Relaxed surfaces of Nb3O8Ta4S2Ba2 (I4/mmm)

Miller indices refer to the conventional cell with roughly a = 4.2 Å, c = 32.4 Å. A slab's termination, or an adsorbate's site, needn't be the most stable one. Unless it was free, the lattice is the bulk crystal's, which may come from another functional.

A (001) slab (2 Ba, 3 Nb, 8 O, 2 S and 4 Ta atoms), relaxed in r2SCAN:
19
Lattice="4.2497 0 0 0 4.2497 0 0 0 29.1633" pbc="T T F"
S 0 0 7.893
Ba 2.125 2.125 8.382
O 2.125 0 10.425
O 0 2.125 10.425
Nb 0 0 10.509
Ta 2.125 0 12.47
Ta 0 2.125 12.47
O 2.125 2.125 12.555
Nb 0 0 14.582
O 2.125 0 14.582
O 0 2.125 14.582
O 2.125 2.125 16.608
Ta 2.125 0 16.693
Ta 0 2.125 16.693
Nb 0 0 18.655
O 2.125 0 18.738
O 0 2.125 18.738
Ba 2.125 2.125 20.781
S 0 0 21.27

A (100) slab (10 Ba, 15 Nb, 40 O, 10 S and 20 Ta atoms), relaxed in r2SCAN:
95
Lattice="4.2497 0 0 0 32.2882 0 0 0 24.2994" pbc="T T F"
O 2.125 0 7.559
S 0 6.464 7.568
S 0 25.824 7.568
O 2.125 4.018 7.803
Ba 0 10.252 7.819
Ba 0 22.036 7.819
O 2.125 28.27 7.803
O 2.125 12.065 7.906
O 0 14.076 7.942
O 2.125 16.144 7.925
O 0 18.212 7.942
O 2.125 20.223 7.906
Nb 0 0 7.956
Nb 0 4.03 7.981
Nb 0 28.259 7.981
Ta 2.125 2.038 8.068
Ta 2.125 14.071 8.068
Ta 2.125 18.217 8.068
Ta 2.125 30.25 8.068
Ba 2.125 6.312 9.829
S 2.125 9.482 9.834
S 2.125 22.806 9.834
Ba 2.125 25.977 9.829
O 0 0 10.034
Ta 0 2.099 10.011
O 0 4.17 9.99
O 0 11.975 10.035
Nb 2.125 12.107 10.016
Ta 0 14.045 9.995
Nb 2.125 16.144 10.007
Ta 0 18.243 9.995
Nb 2.125 20.181 10.016
O 0 20.313 10.035
O 0 28.118 9.99
Ta 0 30.189 10.011
O 2.125 2.005 10.07
O 0 16.144 10.12
O 2.125 30.283 10.07
Nb 0 0 12.15
O 2.125 0 12.15
Ta 2.125 2.138 12.15
Nb 0 4.098 12.15
O 2.125 4.171 12.15
S 0 6.708 12.15
Ba 0 9.9 12.15
O 2.125 11.958 12.15
Ta 2.125 14.019 12.15
O 0 14.101 12.15
O 2.125 16.144 12.15
O 0 18.187 12.15
Ta 2.125 18.269 12.15
O 2.125 20.33 12.15
Ba 0 22.389 12.15
S 0 25.58 12.15
O 2.125 28.117 12.15
Nb 0 28.19 12.15
Ta 2.125 30.15 12.15
O 2.125 2.005 14.229
O 0 16.144 14.18
O 2.125 30.283 14.229
O 0 0 14.265
Ta 0 2.099 14.288
O 0 4.17 14.309
O 0 11.975 14.264
Nb 2.125 12.107 14.283
Ta 0 14.045 14.305
Nb 2.125 16.144 14.292
Ta 0 18.243 14.305
Nb 2.125 20.181 14.283
O 0 20.313 14.264
O 0 28.118 14.309
Ta 0 30.189 14.288
Ba 2.125 6.312 14.471
S 2.125 9.482 14.466
S 2.125 22.806 14.466
Ba 2.125 25.977 14.471
Ta 2.125 2.038 16.231
Ta 2.125 14.071 16.231
Ta 2.125 18.217 16.231
Ta 2.125 30.25 16.231
Nb 0 0 16.343
Nb 0 4.03 16.318
Nb 0 28.259 16.318
O 2.125 12.065 16.393
O 0 14.076 16.358
O 2.125 16.144 16.374
O 0 18.212 16.358
O 2.125 20.223 16.393
O 2.125 4.018 16.496
Ba 0 10.252 16.48
Ba 0 22.036 16.48
O 2.125 28.27 16.496
O 2.125 0 16.741
S 0 6.464 16.731
S 0 25.824 16.731

A (101) slab (6 Ba, 9 Nb, 24 O, 6 S and 12 Ta atoms), relaxed in r2SCAN with the first 21 atoms held:
57
Lattice="4.2497 0 0 -2.1248 16.2833 0 0 0 28.0198" pbc="T T F"
Ba 2.125 5.356 11.693
S 2.125 8.55 12.113
O 0 11.057 12.443
Nb 2.125 11.141 12.454
Ta 0 13.081 12.71
O 0 15.174 12.985
Nb 2.125 15.174 12.985
Ta 2.125 0.985 13.261
Nb 0 2.924 13.516
O 2.125 3.009 13.527
S 0 5.515 13.857
Ba 0 8.709 14.277
O 2.125 10.779 14.55
Ta 2.125 12.803 14.816
O 0 12.891 14.828
O 2.125 14.897 15.092
O 2.125 0.619 15.356
Ta 0 0.707 15.367
O 0 2.731 15.634
Ba 2.125 4.802 15.906
S 2.125 7.995 16.327
S 2.125 9.576 7.577
O 0 11.949 7.978
Nb 2.125 11.795 8.318
O 0 15.834 8.339
Ta 0 13.782 8.682
Nb 2.125 15.755 8.791
O 2.125 3.426 9.108
Ta 2.125 1.443 9.198
Nb 0 3.408 9.374
S 0 5.835 9.445
Ba 0 8.896 9.689
O 2.125 11.369 10.279
Ta 2.125 13.412 10.568
O 0 13.508 10.664
O 2.125 15.473 10.889
Ta 0 1.252 11.107
O 2.125 1.143 11.178
O 0 3.299 11.389
O 0 10.474 16.618
Nb 2.125 10.599 16.657
Ta 0 12.507 16.958
O 0 14.609 17.112
Nb 2.125 14.587 17.23
Ta 2.125 0.391 17.501
Nb 0 2.322 17.733
O 2.125 2.452 17.743
S 0 4.985 18.47
Ba 0 8.428 18.502
O 2.125 10.238 18.724
Ta 2.125 12.253 18.855
O 0 12.248 18.99
O 2.125 14.299 19.284
Ta 0 0.067 19.388
O 2.125 0.097 19.538
O 0 2.037 19.835
Ba 2.125 3.52 20.2

A (102) slab (10 Ba, 15 Nb, 40 O, 10 S and 20 Ta atoms), relaxed in r2SCAN with the first 48 atoms held:
95
Lattice="4.2497 0 0 0 33.3881 0 0 0 29.364" pbc="T T F"
O 2.125 10.514 12.541
O 2.125 27.208 12.541
O 0 2.394 12.601
Nb 2.125 19.005 12.579
O 0 19.088 12.601
Nb 0 27.291 12.563
Ba 2.125 4.413 13.133
Ta 2.125 12.488 13.061
O 0 12.574 13.084
Ta 2.125 29.182 13.061
S 2.125 21.533 13.245
O 2.125 14.53 13.599
Nb 0 31.225 13.599
O 2.125 31.225 13.599
S 2.125 7.528 13.953
O 0 16.487 14.114
Ta 2.125 16.573 14.136
Ba 2.125 24.648 14.065
Ta 2.125 33.267 14.136
Nb 0 1.77 14.634
O 0 9.973 14.596
Nb 2.125 10.056 14.618
O 0 26.667 14.596
O 2.125 1.853 14.656
O 2.125 18.547 14.656
Ta 0 11.947 15.116
Ta 0 28.641 15.116
O 2.125 28.727 15.138
Ba 0 20.566 15.187
S 0 4.298 15.299
O 0 13.99 15.653
Nb 2.125 13.99 15.653
O 0 30.684 15.653
S 0 23.681 16.007
Ba 0 7.413 16.119
Ta 0 16.032 16.191
O 2.125 32.64 16.168
Ta 0 32.726 16.191
O 0 1.312 16.711
O 2.125 9.432 16.651
Nb 2.125 17.923 16.689
O 0 18.006 16.711
O 2.125 26.126 16.651
Nb 0 26.209 16.673
Ba 2.125 3.332 17.242
Ta 2.125 11.406 17.171
O 0 11.492 17.193
Ta 2.125 28.1 17.171
Ba 0 10.319 7.964
O 2.125 11.771 8.423
O 0 13.653 8.988
Ta 2.125 13.666 9.133
O 2.125 15.672 9.515
S 2.125 8.737 9.554
Ba 2.125 26.469 9.94
O 0 17.651 10.058
Ta 2.125 17.644 10.195
O 0 11.097 10.475
Nb 2.125 11.242 10.493
O 0 27.871 10.529
O 2.125 19.619 10.57
Ta 0 13.109 10.976
Ba 0 21.411 11.041
O 2.125 29.746 11.073
Ta 0 29.767 11.226
S 0 24.785 11.437
Nb 2.125 15.107 11.521
O 0 15.077 11.634
O 0 31.788 11.606
Ba 0 8.767 11.954
Ta 0 17.135 12.039
O 2.125 0.387 12.148
Ta 0 0.406 12.272
S 2.125 20.337 17.445
O 2.125 13.413 17.695
Nb 0 30.151 17.66
O 2.125 29.987 18.053
Ta 2.125 32.069 18.06
S 2.125 6.6 18.2
O 0 15.345 18.173
Ta 2.125 15.416 18.284
Nb 2.125 8.994 18.617
Nb 0 0.619 18.666
O 0 8.954 18.821
O 2.125 17.396 18.836
O 2.125 0.429 18.969
Ta 0 10.93 19.092
S 0 2.801 19.456
Ba 0 19.474 19.508
Nb 2.125 12.855 19.727
Ta 0 14.803 20.101
O 0 12.724 20.155
Nb 2.125 16.711 20.737
O 0 16.555 21.015
S 2.125 18.878 21.666

A (103) slab (6 Ba, 9 Nb, 24 O, 6 S and 12 Ta atoms), relaxed in r2SCAN with the first 30 atoms held:
57
Lattice="4.2497 0 0 -2.1248 17.357 0 0 0 30.428" pbc="T T F"
O 2.125 11.894 12.33
S 0 1.533 12.808
O 0 7.251 12.781
Nb 2.125 7.331 12.813
O 0 13.776 13.073
Ta 2.125 13.859 13.106
Ta 0 9.15 13.531
O 2.125 15.757 13.856
Ba 0 4.528 13.991
O 0 11.114 14.307
Nb 2.125 11.114 14.307
Ba 2.125 0.343 14.623
O 2.125 6.471 14.758
Ta 0 13.078 15.082
Ta 2.125 8.37 15.507
O 0 8.452 15.54
S 2.125 3.339 15.805
Nb 2.125 14.898 15.801
O 0 14.977 15.832
O 2.125 10.334 16.283
O 0 5.69 16.734
Nb 2.125 5.77 16.765
S 2.125 17.329 16.76
O 0 12.215 17.026
Ta 2.125 12.298 17.059
Ta 0 7.589 17.484
O 2.125 14.197 17.808
Ba 0 2.968 17.943
O 0 9.553 18.259
Nb 2.125 9.553 18.259
S 2.125 6.969 7.758
O 0 9.214 8.667
Nb 2.125 9.018 8.926
Ba 0 6.136 9.835
Ta 0 10.841 9.793
O 0 12.917 10.028
Nb 2.125 12.723 10.407
O 2.125 8.095 10.732
Ta 0 14.607 11.269
Ta 2.125 9.991 11.516
O 0 10.058 11.639
S 2.125 5.014 11.783
O 0 16.539 11.826
Nb 2.125 16.485 11.997
Ba 0 15.872 18.598
O 2.125 4.926 18.684
Ta 0 11.451 19.066
Ta 2.125 6.839 19.272
O 0 6.844 19.403
Nb 2.125 13.24 19.763
O 0 13.388 19.798
O 2.125 8.732 20.182
Ta 2.125 10.667 20.824
O 0 10.673 20.974
S 2.125 15.616 20.992
O 2.125 12.469 21.755
Ba 0 13.855 22.381

A (112) slab (8 Ba, 12 Nb, 32 O, 8 S and 16 Ta atoms), relaxed in r2SCAN with the first 35 atoms held:
76
Lattice="6.01 0 0 0 16.4214 0 0 0 28.3574" pbc="T T F"
O 1.502 10.964 11.942
O 4.507 10.964 11.942
Nb 0 2.899 11.969
Ta 1.502 12.971 12.315
Ta 4.507 12.971 12.315
Ba 3.005 5.036 12.367
S 0 5.469 12.447
O 1.502 15.047 12.702
O 4.507 15.047 12.702
S 3.005 8.203 12.956
Ba 0 8.635 13.037
Ta 1.502 0.701 13.088
Ta 4.507 0.701 13.088
Nb 3.005 10.773 13.434
O 1.502 2.708 13.462
O 4.507 2.708 13.462
O 0 12.783 13.808
Nb 3.005 14.772 14.179
O 0 0.339 14.549
Nb 3.005 2.349 14.923
O 1.502 10.414 14.896
O 4.507 10.414 14.896
Ba 0 4.487 15.321
Ta 1.502 12.421 15.269
Ta 4.507 12.421 15.269
S 3.005 4.919 15.401
O 1.502 14.497 15.656
O 4.507 14.497 15.656
S 0 7.653 15.91
Ta 1.502 0.152 16.042
Ta 4.507 0.152 16.042
Ba 3.005 8.086 15.991
O 1.502 2.158 16.416
O 4.507 2.158 16.416
Nb 0 10.223 16.389
O 0 13.821 8.083
S 3.005 5.574 8.512
Nb 3.005 16.102 8.494
Nb 3.005 3.222 9.123
O 1.502 11.581 9.138
O 4.508 11.581 9.138
Ta 1.428 13.491 9.349
Ta 4.582 13.491 9.349
Ba 0 5.744 9.357
Ba 3.005 9.503 9.768
O 1.502 15.617 9.753
O 4.508 15.617 9.753
S 0 8.735 9.886
Ta 1.541 1.21 10.207
Ta 4.469 1.21 10.207
O 1.512 3.266 10.475
O 4.498 3.266 10.475
Nb 0 11.321 10.47
O 3.005 13.336 10.886
Nb 0 15.296 11.221
O 3.005 0.878 11.655
O 3.005 12.231 16.71
Nb 0 14.249 17.101
O 3.005 16.199 17.459
O 1.535 9.855 17.788
O 4.475 9.855 17.788
Nb 0 1.776 17.919
Ta 1.517 12.011 18.177
Ta 4.493 12.011 18.177
S 0 4.393 18.499
Ba 3.005 3.543 18.601
O 1.49 13.899 18.591
O 4.52 13.899 18.591
Ta 1.406 15.993 18.959
Ta 4.604 15.993 18.959
Ba 0 7.347 19.061
Nb 3.005 9.822 19.065
O 1.504 1.497 19.209
O 4.506 1.497 19.209
S 3.005 7.667 20.07
O 0 15.679 20.235

A (114) slab (8 Ba, 12 Nb, 32 O, 8 S and 16 Ta atoms), relaxed in r2SCAN with the first 32 atoms held:
76
Lattice="6.01 0 0 3.005 17.2265 0 0 0 27.0647" pbc="T T F"
Ta 1.502 1.455 11.453
Ta 4.507 1.455 11.453
Ba 3.005 5.849 11.486
S 6.01 6.262 11.639
O 4.507 11.762 12.083
O 7.512 11.762 12.083
Nb 6.01 16.178 12.124
O 1.502 3.368 12.165
O 4.507 3.368 12.165
S 3.005 8.868 12.609
O 6.01 0.848 12.83
Ba 6.01 9.28 12.763
Ta 4.507 13.675 12.796
Ta 7.512 13.675 12.796
Nb 3.005 2.764 13.543
Nb 3.005 11.318 13.521
O 4.507 15.654 13.532
O 7.512 15.654 13.532
O 6.01 13.234 14.235
Ta 1.502 0.407 14.269
Ta 4.507 0.407 14.269
Ba 6.01 4.801 14.302
S 3.005 5.213 14.455
O 4.507 10.713 14.9
O 7.512 10.713 14.9
Nb 3.005 15.13 14.94
O 1.502 2.32 14.981
O 4.507 2.32 14.981
S 6.01 7.82 15.426
Ba 3.005 8.232 15.579
Ta 4.507 12.626 15.612
Ta 7.512 12.626 15.612
S 3.005 7.133 7.756
O 6.01 1.347 7.939
Nb 3.005 4.725 8.072
Ta 1.506 2.532 8.743
Ta 4.504 2.532 8.743
Ba 6.01 7.118 8.651
O 6.01 15.248 8.798
O 4.514 12.851 9.428
O 7.506 12.851 9.428
O 1.577 4.465 9.452
O 4.433 4.465 9.452
Nb 3.005 17.224 9.453
S 6.01 9.928 9.683
Ba 3.005 10.699 9.674
O 3.005 1.907 10.035
Ta 4.583 14.689 9.984
Ta 7.438 14.689 9.984
Nb 6.01 3.807 10.742
Nb 6.01 12.357 10.706
O 4.486 16.692 10.792
O 7.534 16.692 10.792
O 3.005 14.264 11.459
O 6.01 17.044 15.606
Nb 6.01 10.274 16.323
O 4.529 14.616 16.273
O 7.491 14.616 16.273
Nb 6.01 1.724 16.358
O 3.005 12.174 17.029
Ta 4.433 16.619 17.08
Ta 7.588 16.619 17.081
Ba 3.005 3.382 17.391
S 6.01 4.154 17.382
O 1.496 1.23 17.637
O 4.514 1.23 17.637
O 4.433 9.616 17.613
O 7.587 9.616 17.613
Nb 6.01 14.084 17.612
Ta 4.504 11.55 18.322
Ta 7.516 11.55 18.322
O 3.005 16.06 18.267
Ba 6.01 6.963 18.414
Nb 3.005 9.357 18.992
O 6.01 12.735 19.126
S 3.005 6.948 19.308

A (112) slab (8 Ba, 12 Nb, 32 O, 8 S and 16 Ta atoms), relaxed in r2SCAN:
76
Lattice="6.01 0 0 0 16.4214 0 0 0 27.617" pbc="T T F"
S 5.97 11.5 6.86
O 5.97 1.396 7.682
Ba 2.965 11.026 7.985
Ta 1.507 2.447 8.488
Ta 4.423 2.447 8.488
O 1.381 4.29 8.732
O 4.55 4.291 8.732
Nb 5.97 12.774 8.845
O 2.965 14.395 9.168
Nb 5.97 0.135 9.392
O 2.965 2.131 9.876
O 1.436 12.11 10.048
O 4.494 12.11 10.048
Nb 5.97 4.05 10.231
Ba 2.965 6.071 10.28
Ta 1.539 14.164 10.496
Ta 4.391 14.164 10.496
S 5.97 6.6 10.603
S 2.965 9.364 10.598
O 1.437 16.18 10.915
O 4.493 16.18 10.915
Ba 5.97 9.712 11.143
Ta 1.394 1.832 11.239
Ta 4.536 1.832 11.239
Nb 2.965 11.899 11.553
O 1.482 3.835 11.689
O 4.448 3.835 11.689
O 5.97 13.901 11.998
Nb 2.965 15.9 12.378
O 5.97 1.472 12.741
O 1.464 11.483 12.99
O 4.467 11.483 12.99
Nb 2.965 3.451 13.146
Ta 1.461 13.514 13.379
Ta 4.469 13.514 13.379
S 2.965 6.035 13.541
Ba 5.97 5.605 13.557
O 1.463 15.597 13.808
O 4.468 15.597 13.809
S 5.97 8.736 14.076
Ba 2.965 9.167 14.06
Ta 1.464 1.258 14.238
Ta 4.466 1.258 14.238
Nb 5.97 11.32 14.471
O 1.462 3.289 14.627
O 4.469 3.289 14.627
O 2.965 13.3 14.876
Nb 5.97 15.293 15.239
O 2.965 0.871 15.619
O 1.443 10.937 15.928
O 4.487 10.937 15.928
Nb 5.97 2.873 16.064
Ta 1.531 12.94 16.378
Ta 4.399 12.94 16.378
Ba 2.965 5.059 16.474
O 1.488 15.013 16.702
O 4.442 15.013 16.702
S 5.97 5.408 17.019
S 2.965 8.171 17.014
Ta 1.386 0.607 17.121
Ta 4.544 0.607 17.121
Ba 5.97 8.701 17.337
Nb 2.965 10.721 17.386
O 1.489 2.662 17.569
O 4.441 2.662 17.569
O 5.97 12.641 17.741
Nb 2.965 14.636 18.225
O 5.97 0.377 18.449
Nb 2.965 1.998 18.772
O 1.545 10.481 18.885
O 4.386 10.481 18.884
Ta 1.419 12.325 19.129
Ta 4.512 12.325 19.129
Ba 5.97 3.746 19.632
O 2.965 13.376 19.935
S 2.965 3.272 20.756
